Relaxed surfaces of Mo2Nb3Si3C (P63/mcm)

Miller indices refer to the conventional cell with roughly a = 7.4 Å, c = 5.2 Å. A slab's termination, or an adsorbate's site, needn't be the most stable one. Unless it was free, the lattice is the bulk crystal's, which may come from another functional.

A (10-10) slab (4 C, 8 Mo, 12 Nb and 12 Si atoms), relaxed in RPBE:
36
Lattice="5.2875 0 0 0 7.5151 0 0 0 26.6086" pbc="T T F"
Si 1.322 2.136 7.39
Si 3.966 5.379 7.39
Mo 0 0 7.974
Mo 2.644 0 7.974
Nb 3.966 2.837 8.466
Nb 1.322 4.678 8.466
C 0 3.758 10.007
C 2.644 3.758 10.007
Si 3.966 0.664 10.066
Nb 1.322 2.007 10.079
Nb 3.966 5.508 10.079
Si 1.322 6.851 10.066
Nb 3.966 2.864 11.541
Nb 1.322 4.651 11.541
Mo 0 0 12.231
Mo 2.644 0 12.231
Si 1.322 2.223 12.717
Si 3.966 5.293 12.717
Si 3.966 1.535 13.892
Si 1.322 5.98 13.892
Mo 0 3.758 14.378
Mo 2.644 3.758 14.378
Nb 1.322 0.893 15.067
Nb 3.966 6.622 15.067
Nb 3.966 1.75 16.53
Si 1.322 3.093 16.543
Si 3.966 4.422 16.543
Nb 1.322 5.765 16.53
C 0 0 16.602
C 2.644 0 16.602
Nb 1.322 0.921 18.143
Nb 3.966 6.595 18.143
Mo 0 3.758 18.635
Mo 2.644 3.758 18.635
Si 3.966 1.622 19.219
Si 1.322 5.893 19.219

A (10-10) slab with CO added as an adsorbate (5 C, 8 Mo, 12 Nb, 1 O and 12 Si atoms), relaxed in RPBE with the first 24 atoms held:
38
Lattice="5.2875 0 0 0 7.5151 0 0 0 26.6086" pbc="T T F"
Si 1.322 2.136 6.14
Si 3.966 5.379 6.14
Mo 0 0 6.724
Mo 2.644 0 6.724
Nb 3.966 2.837 7.216
Nb 1.322 4.678 7.216
Si 3.966 0.664 8.816
Nb 1.322 2.007 8.829
C 0 3.758 8.757
C 2.644 3.758 8.757
Nb 3.966 5.508 8.829
Si 1.322 6.851 8.816
Nb 3.966 2.864 10.291
Nb 1.322 4.651 10.291
Mo 0 0 10.981
Mo 2.644 0 10.981
Si 1.322 2.223 11.467
Si 3.966 5.293 11.467
Si 3.966 1.535 12.642
Si 1.322 5.98 12.642
Mo 0 3.758 13.128
Mo 2.644 3.758 13.128
Nb 1.322 0.893 13.817
Nb 3.966 6.622 13.817
Nb 3.967 1.764 15.283
Si 1.346 3.092 15.305
Si 3.927 4.426 15.29
Nb 1.306 5.753 15.285
C 2.645 7.506 15.344
C 5.284 0.001 15.357
Nb 1.331 0.881 16.889
Nb 3.943 6.594 16.896
Mo 2.672 3.742 17.385
Mo 0.029 3.7 17.503
Si 1.332 5.916 17.94
Si 3.93 1.563 17.961
C 0.62 3.308 19.389
O 0.903 3.105 20.505

A (10-10) slab with CO added as an adsorbate (5 C, 8 Mo, 12 Nb, 1 O and 12 Si atoms), relaxed in RPBE with the first 24 atoms held:
38
Lattice="5.2875 0 0 0 7.5151 0 0 0 26.6086" pbc="T T F"
Si 1.322 2.136 6.14
Si 3.966 5.379 6.14
Mo 0 0 6.724
Mo 2.644 0 6.724
Nb 3.966 2.837 7.216
Nb 1.322 4.678 7.216
Si 3.966 0.664 8.816
Nb 1.322 2.007 8.829
C 0 3.758 8.757
C 2.644 3.758 8.757
Nb 3.966 5.508 8.829
Si 1.322 6.851 8.816
Nb 3.966 2.864 10.291
Nb 1.322 4.651 10.291
Mo 0 0 10.981
Mo 2.644 0 10.981
Si 1.322 2.223 11.467
Si 3.966 5.293 11.467
Si 3.966 1.535 12.642
Si 1.322 5.98 12.642
Mo 0 3.758 13.128
Mo 2.644 3.758 13.128
Nb 1.322 0.893 13.817
Nb 3.966 6.622 13.817
Nb 3.966 1.76 15.274
Si 1.322 3.089 15.311
Si 3.966 4.421 15.304
Nb 1.322 5.753 15.269
C 2.648 7.505 15.345
C 5.284 7.505 15.345
Nb 1.322 0.876 16.892
Nb 3.966 6.59 16.881
Mo 2.657 3.68 17.438
Mo 5.274 3.68 17.438
Si 1.322 5.893 17.907
Si 3.966 1.52 17.969
C 1.322 2.853 18.969
O 1.322 2.491 20.101
